Relaxed structures from a DFT study of Hf on Si's site in SiO2 (P3221)

They can include metastable forms and reference structures, such as a clean host or a free molecule. Learned potentials proposed many of the starting structures, and made any amorphous part.

A periodic cell (HfO96Si47), relaxed in HSE06:
144
Lattice="-12.4556 4.3147 0 -2.4911 -12.9442 0 7.4733 4.3147 10.9336" pbc="T T T"
Si -13.651 -6.379 0.013
Si -6.126 -2.066 0.039
Si -1.167 -2.009 0.007
Si -11.17 -2.028 0.07
O -2.236 -6.378 0.495
O -12.165 2.662 0.593
O -4.732 -10.43 0.655
O -12.235 -6.093 0.726
O -7.262 -6.115 0.7
O -7.157 2.548 0.663
O -9.737 -1.771 0.754
O -4.703 -1.797 0.757
O -2.266 -11.167 1.126
O -9.748 -6.862 1.105
O -4.766 -6.871 1.066
O -7.223 -2.502 1.138
O -4.709 1.774 1.083
O -9.656 1.936 1.075
O -12.219 -2.528 1.196
O -2.165 -2.474 1.198
Si -1.289 -6.79 1.729
Si -11.113 2.143 1.707
Si -3.709 -10.929 1.8
Si -11.158 -6.575 1.826
Si -6.169 -6.568 1.798
Si -8.648 -2.242 1.845
Si -6.124 2.058 1.803
Si -3.62 -2.242 1.873
O -11.628 0.74 2.276
O -1.723 -8.196 2.39
O -11.66 -7.929 2.533
O -6.644 -7.913 2.541
O -4.061 -3.646 2.527
O -1.726 0.642 2.471
O -6.642 0.707 2.515
O -9.128 -3.606 2.554
O -1.43 -5.678 2.872
O -10.982 -5.429 2.944
O -5.983 -5.397 2.891
O 1.423 -1.103 2.918
O -5.986 3.205 2.929
O -3.635 -9.832 2.982
O -8.518 -1.08 2.951
O -3.539 -1.117 3.032
Si -2.642 -8.732 3.611
Si -7.589 -8.606 3.647
Si -5.022 -4.333 3.624
Hf -0.313 -4.314 3.634
Si -7.564 0.013 3.646
Si -10.098 4.305 3.642
Si -10.06 -4.323 3.658
Si -2.652 0.073 3.666
O -3.523 -7.568 4.295
O -8.564 -7.514 4.318
O -5.935 -3.206 4.322
O -3.614 1.22 4.265
O -11.034 -3.255 4.368
O -1.377 -2.936 4.439
O -8.493 1.109 4.369
O 1.399 1.06 4.366
O -4.116 -5.056 4.746
O -9.151 3.616 4.749
O -1.704 -9.373 4.754
O -9.112 -4.999 4.778
O -6.64 -0.707 4.753
O -4.186 3.699 4.815
O -1.734 -0.424 4.904
O 0.846 -5.075 4.964
Si -3.635 -6.431 5.435
Si -6.107 -2.061 5.44
Si -8.656 -6.382 5.466
Si 1.268 2.217 5.479
Si -8.668 2.265 5.477
Si -3.71 2.303 5.463
Si 1.35 -6.473 5.553
Si -1.27 -1.815 5.577
O -2.186 -6.188 6.118
O -4.699 -1.72 6.146
O 0.241 -1.71 6.135
O -7.22 -6.176 6.167
O -9.639 -1.952 6.168
O -7.268 2.548 6.218
O -2.286 2.523 6.185
O 2.698 2.487 6.168
O -4.707 -6.87 6.563
O -7.135 -2.605 6.561
O 2.694 -2.515 6.567
O -4.776 1.801 6.566
O 0.2 1.77 6.603
O -7.247 6.111 6.573
O 0.298 -6.964 6.677
O -2.212 -2.253 6.807
Si -6.129 -6.593 7.282
Si -1.156 -6.634 7.29
Si -8.559 -2.378 7.274
Si 1.274 -2.226 7.267
Si -1.227 2.04 7.304
Si -6.178 2.077 7.31
Si 3.783 2.051 7.276
Si -3.718 -2.139 7.353
O -1.685 -7.979 7.992
O -9.05 -3.728 8.001
O -4.184 -3.55 7.958
O 0.758 -3.587 7.955
O -6.658 0.716 8.025
O -1.744 0.685 8.007
O 3.313 0.691 7.997
O -4.113 5.019 8.055
O 4.011 -5.518 8.362
O -5.989 -5.401 8.36
O -1.055 -5.438 8.371
O 1.416 -1.083 8.398
O -6.01 3.241 8.413
O -1.063 3.179 8.438
O 3.908 3.221 8.378
O -3.718 -1.017 8.51
Si 2.368 -8.635 9.085
Si -5.069 -4.294 9.08
Si -0.139 -4.314 9.081
Si -7.601 -0.048 9.086
Si 2.39 -0.018 9.11
Si -5.088 4.337 9.148
Si -0.103 4.276 9.127
Si -2.669 0.026 9.155
O 1.447 -7.481 9.727
O 3.778 -3.338 9.715
O -6.013 -3.234 9.843
O -1.08 -3.229 9.809
O -6.038 5.447 9.836
O -1.014 5.397 9.834
O 1.492 1.071 9.881
O -3.555 1.153 9.874
O -4.053 -4.984 10.124
O 0.811 -4.995 10.196
O 3.343 -0.77 10.169
O -6.678 -0.705 10.237
O -1.713 -0.709 10.227
O 0.861 3.592 10.227
O -4.2 3.645 10.302
O 5.713 3.633 10.266
Si 3.749 -2.177 10.832
Si 1.314 -6.363 10.883
Si -1.211 -2.073 10.924
Si -1.104 6.618 10.882

A periodic cell (HfO96Si47), relaxed in DD-r2SCAN (41.7% exact exchange):
144
Lattice="-12.2604 4.2471 0 -2.4521 -12.7414 0 7.3562 4.2471 10.7833" pbc="T T T"
Si -8.535 -6.26 0.001
Si -13.425 -6.247 0.014
Si -6.019 -1.997 0.038
Si -1.136 -1.954 0.014
Si -10.987 -1.968 0.071
O -2.164 -6.26 0.463
O -4.613 -10.265 0.62
O -6.998 2.513 0.625
O -11.93 2.618 0.561
O -11.997 -5.986 0.682
O -7.096 -6.015 0.656
O -4.587 -1.753 0.715
O -9.542 -1.739 0.709
O -2.184 -10.994 1.145
O -4.641 -6.768 1.101
O -9.547 -6.737 1.144
O -4.591 1.752 1.119
O -9.457 1.893 1.099
O -11.995 -2.476 1.214
O -7.067 -2.466 1.155
O -2.091 -2.43 1.22
Si -1.261 -6.697 1.706
Si -10.921 2.08 1.688
Si -3.633 -10.776 1.779
Si -10.975 -6.482 1.81
Si -6.058 -6.485 1.782
Si -8.501 -2.232 1.819
Si -6.019 2.009 1.79
Si -3.553 -2.211 1.854
O -11.455 0.681 2.21
O -1.713 -8.099 2.33
O -1.71 0.6 2.417
O -11.505 -7.839 2.462
O -6.567 -7.829 2.475
O -9.01 -3.596 2.477
O -4.024 -3.608 2.469
O -6.562 0.66 2.455
O -1.44 -5.623 2.864
O -5.913 -5.346 2.896
O 1.381 -1.133 2.914
O -5.93 3.125 2.934
O -3.592 -9.709 2.974
O -10.853 -5.371 2.953
O -8.405 -1.11 2.953
O -3.51 -1.113 3.021
Si -2.619 -8.59 3.564
Si -7.502 -8.465 3.604
Si -4.968 -4.258 3.584
Si -9.935 -4.244 3.611
Hf -0.338 -4.24 3.59
Si -7.476 0.012 3.603
Si -2.631 0.082 3.622
Si -9.968 4.238 3.592
O -3.493 -7.417 4.208
O -8.452 -7.345 4.232
O -5.872 -3.12 4.244
O -3.575 1.245 4.183
O -10.879 -3.135 4.269
O -1.39 -2.839 4.35
O -8.398 1.126 4.275
O 1.348 1.081 4.273
O -1.689 -9.18 4.723
O -4.061 -4.934 4.716
O -6.56 -0.653 4.735
O -9.028 3.604 4.721
O -9.004 -4.87 4.755
O -4.151 3.683 4.789
O 0.82 -4.933 4.948
O -1.725 -0.37 4.871
Si -3.563 -6.309 5.361
Si -8.509 -6.247 5.397
Si -6.002 -2.003 5.379
Si 1.262 2.207 5.406
Si -8.524 2.253 5.403
Si -3.639 2.296 5.395
Si 1.349 -6.329 5.48
Si -1.241 -1.758 5.504
O -7.062 -6.053 6.049
O -2.105 -6.088 6.001
O -4.58 -1.687 6.037
O 0.274 -1.682 6.019
O -9.438 -1.904 6.053
O 2.703 2.448 6.052
O -7.105 2.506 6.088
O -2.207 2.505 6.072
O -4.591 -6.76 6.506
O -6.978 -2.555 6.526
O 2.694 -2.467 6.521
O 0.238 1.748 6.549
O -4.652 1.771 6.519
O -7.083 6.019 6.529
O 0.342 -6.849 6.616
O -2.136 -2.217 6.745
Si -6.022 -6.502 7.182
Si -1.119 -6.549 7.19
Si -8.417 -2.357 7.187
Si 1.26 -2.207 7.173
Si -6.071 2.022 7.209
Si -1.197 2 7.209
Si 3.738 1.995 7.183
Si -3.642 -2.126 7.255
O -1.667 -7.895 7.845
O 0.724 -3.562 7.825
O -4.127 -3.534 7.817
O 3.244 0.631 7.849
O -8.944 -3.706 7.858
O -1.742 0.65 7.87
O -6.582 0.661 7.873
O -4.085 4.907 7.9
O 3.912 -5.471 8.306
O -5.911 -5.352 8.291
O -1.061 -5.388 8.294
O 1.357 -1.093 8.32
O 3.819 3.124 8.314
O -5.95 3.153 8.335
O -3.675 -1.039 8.427
O -1.068 3.105 8.363
Si 2.302 -8.503 8.97
Si -5.012 -4.217 8.96
Si -0.164 -4.245 8.967
Si -7.513 -0.043 8.968
Si -2.652 0.031 9.035
Si 2.321 -0.009 8.987
Si -0.124 4.224 9.002
Si -5.039 4.272 9.019
O 1.395 -7.337 9.578
O 3.698 -3.235 9.556
O -1.018 5.379 9.645
O -5.947 -3.127 9.663
O -1.095 -3.146 9.657
O 1.445 1.12 9.695
O -3.533 1.169 9.712
O -5.971 5.398 9.674
O -4.018 -4.844 10.046
O 0.779 -4.881 10.096
O -1.701 -0.654 10.125
O 3.253 -0.709 10.082
O -6.597 -0.642 10.138
O 0.818 3.598 10.137
O -4.149 3.63 10.184
O 5.614 3.62 10.163
Si 1.304 -6.243 10.745
Si 3.7 -2.111 10.694
Si -1.073 6.548 10.737

A periodic cell (HfO96Si47), relaxed in r2SCAN:
144
Lattice="-12.2978 4.2601 0 -2.4596 -12.7802 0 7.3787 4.2601 10.8319" pbc="T T T"
Si -13.461 -6.257 0.011
Si -8.553 -6.267 0.003
Si -6.036 -1.991 0.035
Si -1.135 -1.958 0.015
Si -11.016 -1.968 0.064
O -2.144 -6.25 0.451
O -4.6 -10.284 0.608
O -7.089 -6.022 0.637
O -6.99 2.528 0.602
O -11.943 2.621 0.55
O -12.007 -5.995 0.659
O -9.547 -1.738 0.684
O -4.578 -1.749 0.689
O -4.625 -6.793 1.134
O -9.455 1.89 1.133
O -2.163 -11.04 1.171
O -9.548 -6.763 1.176
O -12.007 -2.495 1.235
O -7.064 -2.488 1.18
O -2.079 -2.457 1.242
O -4.578 1.746 1.151
Si -1.256 -6.716 1.715
Si -10.945 2.071 1.701
Si -3.635 -10.817 1.791
Si -11.005 -6.511 1.817
Si -6.071 -6.517 1.792
Si -8.525 -2.252 1.824
Si -6.034 2.004 1.798
Si -3.563 -2.23 1.858
O -11.476 0.648 2.21
O -1.722 -8.138 2.324
O -11.545 -7.892 2.447
O -6.59 0.631 2.442
O -1.714 0.576 2.413
O -6.592 -7.888 2.459
O -9.047 -3.639 2.461
O -4.054 -3.643 2.459
O -1.45 -5.647 2.897
O -5.961 -5.384 2.94
O -3.616 -9.753 3.009
O -10.917 -5.404 2.99
O 1.362 -1.155 2.95
O -8.455 -1.136 2.987
O -3.544 -1.13 3.047
O -5.979 3.116 2.97
Si -2.635 -8.609 3.581
Si -7.538 -8.495 3.618
Si -9.982 -4.257 3.626
Si -5.004 -4.27 3.605
Hf -0.333 -4.255 3.609
Si -7.514 0.009 3.617
Si -2.647 0.078 3.637
Si -10.011 4.252 3.607
O -3.529 -7.421 4.208
O -8.495 -7.349 4.229
O -5.925 -3.114 4.247
O -3.603 1.257 4.188
O -10.934 -3.121 4.266
O -1.407 -2.845 4.347
O -8.453 1.146 4.266
O 1.331 1.107 4.268
O -1.692 -9.172 4.766
O -9.042 -4.859 4.797
O -4.082 -4.918 4.763
O -6.588 -0.625 4.781
O -9.062 3.645 4.764
O -4.169 3.714 4.827
O -1.731 -0.358 4.905
O 0.831 -4.914 4.994
Si -8.529 -6.256 5.42
Si -3.57 -6.315 5.387
Si -6.018 -1.996 5.408
Si 1.276 2.23 5.428
Si -8.545 2.269 5.423
Si -3.643 2.309 5.42
Si 1.361 -6.335 5.504
Si -1.236 -1.767 5.523
O -2.088 -6.093 6.01
O -4.566 -1.686 6.039
O 0.3 -1.685 6.024
O -7.058 -6.053 6.052
O -9.438 -1.903 6.057
O -7.098 2.521 6.084
O -2.186 2.528 6.078
O 2.742 2.47 6.055
O -4.581 -6.791 6.56
O -6.972 -2.561 6.59
O 2.73 -2.486 6.572
O 0.268 1.749 6.599
O -4.637 1.764 6.573
O -7.075 6.023 6.581
O 0.367 -6.875 6.663
O -2.117 -2.251 6.786
Si -1.117 -6.576 7.223
Si -6.037 -6.532 7.214
Si -8.439 -2.369 7.227
Si 1.271 -2.226 7.206
Si -6.086 2.015 7.237
Si -1.193 2.001 7.241
Si 3.758 1.991 7.216
Si -3.644 -2.151 7.281
O -4.143 -3.578 7.826
O 0.727 -3.602 7.842
O -1.675 -7.945 7.858
O -8.973 -3.742 7.879
O -6.611 0.631 7.879
O -1.746 0.628 7.883
O 3.249 0.605 7.86
O -4.108 4.891 7.905
O 3.887 -5.498 8.372
O -5.952 -5.391 8.356
O -1.086 -5.421 8.356
O 1.338 -1.115 8.379
O -5.999 3.141 8.392
O -1.094 3.102 8.423
O 3.814 3.115 8.376
O -3.696 -1.066 8.476
Si 2.302 -8.531 9.017
Si -0.173 -4.258 9.011
Si -5.039 -4.231 9
Si -7.551 -0.039 9.01
Si 2.313 -0.006 9.025
Si -0.138 4.242 9.043
Si -2.668 0.029 9.071
Si -5.07 4.281 9.054
O 1.381 -7.347 9.607
O 3.696 -3.215 9.585
O -5.99 -3.119 9.68
O -1.119 -3.138 9.682
O 1.42 1.148 9.707
O -3.57 1.187 9.726
O -6.013 5.429 9.692
O -1.048 5.419 9.663
O -4.036 -4.826 10.118
O 0.779 -4.871 10.168
O 3.253 -0.674 10.155
O -6.622 -0.617 10.202
O -1.708 -0.626 10.194
O 0.81 3.643 10.209
O -4.166 3.666 10.244
O 5.632 3.656 10.236
Si 3.72 -2.096 10.749
Si 1.316 -6.254 10.799
Si -1.071 6.58 10.786

A periodic cell (HfO192Si95), relaxed in r2SCAN:
288
Lattice="-12.2978 4.2601 -10.8319 2.4596 12.7802 -10.8319 2.4596 -4.2601 -16.2478" pbc="T T T"
O -6.014 11.636 -34.967
Si -3.635 10.776 -32.492
O -7.101 11.093 -31.867
O -2.18 11.011 -31.839
O -4.659 10.281 -31.343
Si -8.504 6.203 -30.689
Si -6.114 10.546 -30.701
Si -1.154 10.508 -30.696
O -9.073 4.836 -30.059
O -6.663 9.171 -30.067
O -1.669 9.126 -30.045
O -8.479 7.356 -29.553
O -3.482 7.327 -29.468
O -6.022 11.645 -29.521
Si -7.56 8.513 -28.897
Si -2.571 8.509 -28.856
Si -5.067 12.776 -28.886
O -5.979 5.408 -28.265
O 1.353 9.711 -28.27
O -8.508 9.625 -28.213
O -3.527 9.643 -28.225
O -6.591 7.899 -27.756
O -9.061 3.647 -27.708
O -1.609 7.93 -27.692
O -9.081 12.148 -27.724
O -4.128 12.152 -27.73
Si -8.519 2.27 -27.067
Si -6.055 6.526 -27.101
Si -8.553 10.77 -27.072
Si -3.608 10.775 -27.074
Si -1.102 6.542 -27.044
O -9.528 6.732 -26.453
O -4.597 6.768 -26.454
O -7.083 11.02 -26.457
O -7.06 2.518 -26.427
O 0.359 6.775 -26.397
O -2.153 11.027 -26.426
O -9.524 1.765 -25.906
O -7.057 6.024 -25.934
O -2.126 6.052 -25.892
O -4.62 10.285 -25.914
O 0.31 10.295 -25.912
O -7.072 14.541 -25.912
O 2.848 6.092 -25.843
Si -6.066 1.999 -25.26
Si -8.517 6.251 -25.287
Si -3.602 6.273 -25.278
Si -6.082 10.535 -25.283
Si -1.15 10.518 -25.265
Si 1.367 6.312 -25.22
Si -8.518 14.794 -25.243
O -4.102 13.383 -24.654
O -6.615 0.625 -24.626
O -9.023 4.871 -24.625
O -4.124 4.887 -24.638
O 0.867 4.911 -24.598
O -1.669 9.125 -24.641
O -6.605 9.158 -24.632
O 3.249 9.168 -24.603
O -9.07 13.416 -24.613
O -5.985 3.117 -24.098
O -1.024 3.139 -24.134
O -8.462 7.377 -24.131
O -3.559 7.389 -24.108
O -1.098 11.618 -24.081
O -6.016 11.666 -24.129
O 1.396 7.429 -24.05
Si -7.549 -0.001 -23.469
Si -9.982 4.275 -23.467
Si -5.052 4.269 -23.468
Si -0.083 4.262 -23.462
Si -7.539 8.524 -23.477
Si -2.606 8.521 -23.47
Si -5.058 12.796 -23.491
Si 2.283 8.625 -23.426
O 1.305 9.789 -22.884
O -5.967 13.976 -22.872
O -8.494 1.134 -22.821
O -3.553 1.149 -22.841
O -5.999 5.406 -22.828
O -1.026 5.389 -22.801
O -8.495 9.648 -22.83
O -3.526 9.676 -22.825
O 3.512 5.668 -22.727
O -6.612 -0.621 -22.307
O -9.072 3.639 -22.292
O 0.852 3.609 -22.317
O -4.107 3.658 -22.306
O -6.6 7.91 -22.315
O -1.671 7.891 -22.314
O -9.109 12.133 -22.303
O -4.149 12.172 -22.31
O 3.168 8.155 -22.15
Si -8.56 2.25 -21.653
Si 1.356 2.203 -21.709
Si -3.603 2.264 -21.67
Si -6.082 6.528 -21.668
Si -1.143 6.52 -21.654
Si -8.575 10.757 -21.657
Si -3.625 10.792 -21.662
Si 1.266 10.844 -21.656
Si 3.663 6.741 -21.542
O 2.838 2.422 -21.084
O -9.486 15.424 -21.119
O -7.098 2.484 -21.014
O -2.131 2.473 -21.041
O -9.562 6.791 -21.013
O -4.625 6.77 -21.021
O 0.298 6.788 -20.983
O -7.117 11.017 -21.02
O -2.184 11.049 -20.988
O -7.001 14.676 -20.553
O -9.573 1.747 -20.497
O 0.347 1.726 -20.536
O -4.616 1.77 -20.512
O -7.097 6.032 -20.512
O -2.162 6.014 -20.507
O -9.559 10.223 -20.483
O -4.645 10.28 -20.519
O 0.277 10.298 -20.5
O 2.771 6.246 -20.291
Si -8.487 14.865 -19.972
Si -6.077 1.989 -19.864
Si -1.112 1.977 -19.888
Si -8.553 6.271 -19.86
Si -3.622 6.25 -19.866
Si -6.099 10.522 -19.867
Si 1.256 6.348 -19.759
Si -1.178 10.517 -19.84
O -9.02 13.443 -19.461
O -6.589 0.6 -19.224
O -1.64 0.601 -19.23
O -9.074 4.881 -19.229
O -4.146 4.857 -19.246
O 0.795 4.924 -19.164
O -6.615 9.139 -19.222
O -1.7 9.116 -19.235
O 3.177 9.146 -19.206
O -4.144 13.404 -19.218
O -3.522 -1.152 -18.703
O 1.358 -1.174 -18.676
O -10.936 3.109 -18.683
O -6.01 3.1 -18.691
O -1.042 3.103 -18.732
O -8.475 7.376 -18.681
O -3.559 7.353 -18.686
O -6.02 11.643 -18.705
O 1.219 7.466 -18.595
O -1.104 11.594 -18.635
Si -2.596 0.005 -18.07
Si 2.296 -0.023 -18.051
Si -9.991 4.253 -18.054
Si -5.069 4.251 -18.067
Si -2.621 8.502 -18.056
Hf -10.161 12.786 -18.056
Si -5.077 12.777 -18.054
Si -0.151 4.252 -18.039
Si -7.531 8.518 -18.045
Si 2.26 8.555 -18.01
Si -0.165 12.766 -18.046
O -3.552 1.154 -17.464
O -8.453 1.144 -17.406
O 1.364 1.138 -17.438
O -10.926 5.389 -17.398
O -6.003 5.399 -17.431
O -1.123 5.367 -17.397
O -8.451 9.659 -17.371
O -3.552 9.651 -17.412
O -6.016 13.917 -17.407
O 1.386 9.73 -17.348
O -1.68 -0.583 -16.874
O -9.043 3.642 -16.898
O -4.122 3.649 -16.903
O 0.77 3.627 -16.867
O -6.573 7.901 -16.899
O -1.68 7.888 -16.896
O -4.152 12.145 -16.887
O 0.779 12.217 -16.852
O -8.998 12.126 -16.67
Si 1.307 2.236 -16.255
Si -3.603 2.255 -16.282
Si -10.992 6.523 -16.252
Si -6.061 6.513 -16.263
Si -3.588 10.774 -16.251
Si -1.156 -1.975 -16.249
Si -8.526 2.263 -16.243
Si -1.162 6.506 -16.249
Si 1.321 10.849 -16.191
Si -8.469 10.711 -16.137
O -2.132 2.462 -15.657
O -2.111 11.031 -15.655
O 0.312 -1.76 -15.617
O -7.067 2.506 -15.601
O -4.604 6.741 -15.618
O 0.307 6.737 -15.628
O -9.531 6.804 -15.627
O 2.782 11.09 -15.556
O -6.988 10.908 -15.544
O 0.317 1.699 -15.097
O -4.598 1.76 -15.109
O -7.073 6.02 -15.105
O -2.148 6.029 -15.061
O 2.762 6.03 -15.049
O -9.474 10.168 -14.988
O -4.519 10.261 -15.031
O 0.332 10.34 -15.019
Si -1.151 1.945 -14.481
Si -6.051 1.997 -14.452
Si -8.53 6.281 -14.471
Si 1.311 -2.242 -14.442
Si -3.613 6.266 -14.433
Si 1.289 6.266 -14.434
Si -5.978 10.457 -14.375
Si -1.157 10.548 -14.441
O -9.088 4.897 -13.866
O -1.698 0.574 -13.833
O -4.128 4.886 -13.779
O 0.766 4.886 -13.782
O -1.683 9.159 -13.815
O -6.485 9.07 -13.732
O 1.368 -1.111 -13.291
O -5.982 3.106 -13.278
O -1.086 3.061 -13.321
O -8.443 7.375 -13.285
O -3.569 7.409 -13.29
O 1.325 7.415 -13.299
O -1.15 11.67 -13.276
O -10.88 3.105 -13.224
Si -0.199 4.229 -12.664
Si -2.636 0.013 -12.642
Si -9.952 4.289 -12.648
Si -5.066 4.26 -12.623
Si -7.503 8.499 -12.613
Si -2.607 8.533 -12.647
Si 2.277 8.532 -12.629
Si -0.19 12.804 -12.649
O -1.232 5.329 -12.088
O -3.579 1.18 -12.047
O 1.383 1.168 -12.005
O -10.896 5.415 -11.986
O -6.013 5.402 -11.991
O -3.506 9.68 -11.958
O 1.362 9.683 -11.96
O 0.714 3.638 -11.466
O -8.928 3.728 -11.531
O -1.664 7.87 -11.514
O 0.726 12.188 -11.472
O -1.718 -0.535 -11.428
O -4.147 3.654 -11.437
O -6.629 7.883 -11.405
Si -8.444 2.332 -10.889
Si -1.196 6.447 -10.923
Si -3.614 2.255 -10.839
Si 1.279 2.268 -10.825
Si -6.076 6.497 -10.803
Si 1.327 10.84 -10.832
O 0.32 6.556 -10.395
O 0.271 -1.731 -10.182
O -6.984 2.512 -10.236
O -2.142 2.469 -10.217
O -4.611 6.75 -10.179
O -4.577 1.724 -9.652
O 0.296 1.722 -9.661
O -2.146 6.001 -9.696
O -7.065 5.979 -9.636
Si 1.205 6.051 -9.144
Si 1.266 -2.261 -9.022
Si -1.176 1.931 -9.037
Si -6.041 1.991 -9.031
Si -3.59 6.262 -9.028
O 0.703 4.636 -8.545
O -1.708 0.534 -8.43
O -4.108 4.888 -8.365
O 1.054 7.115 -7.95
O -5.983 3.116 -7.872
O -1.157 2.998 -7.817
Si -0.188 4.167 -7.272
Si -5.063 4.267 -7.22
O -3.55 1.162 -6.613
O -1.076 5.361 -6.645
O 0.774 3.627 -6.092
O -4.142 3.655 -6.042
Si -3.616 2.26 -5.428
O -2.16 2.498 -4.777
O -4.624 1.739 -4.278
O 0.308 1.772 -4.246
Si -1.16 1.989 -3.614
O -1.693 0.601 -2.987
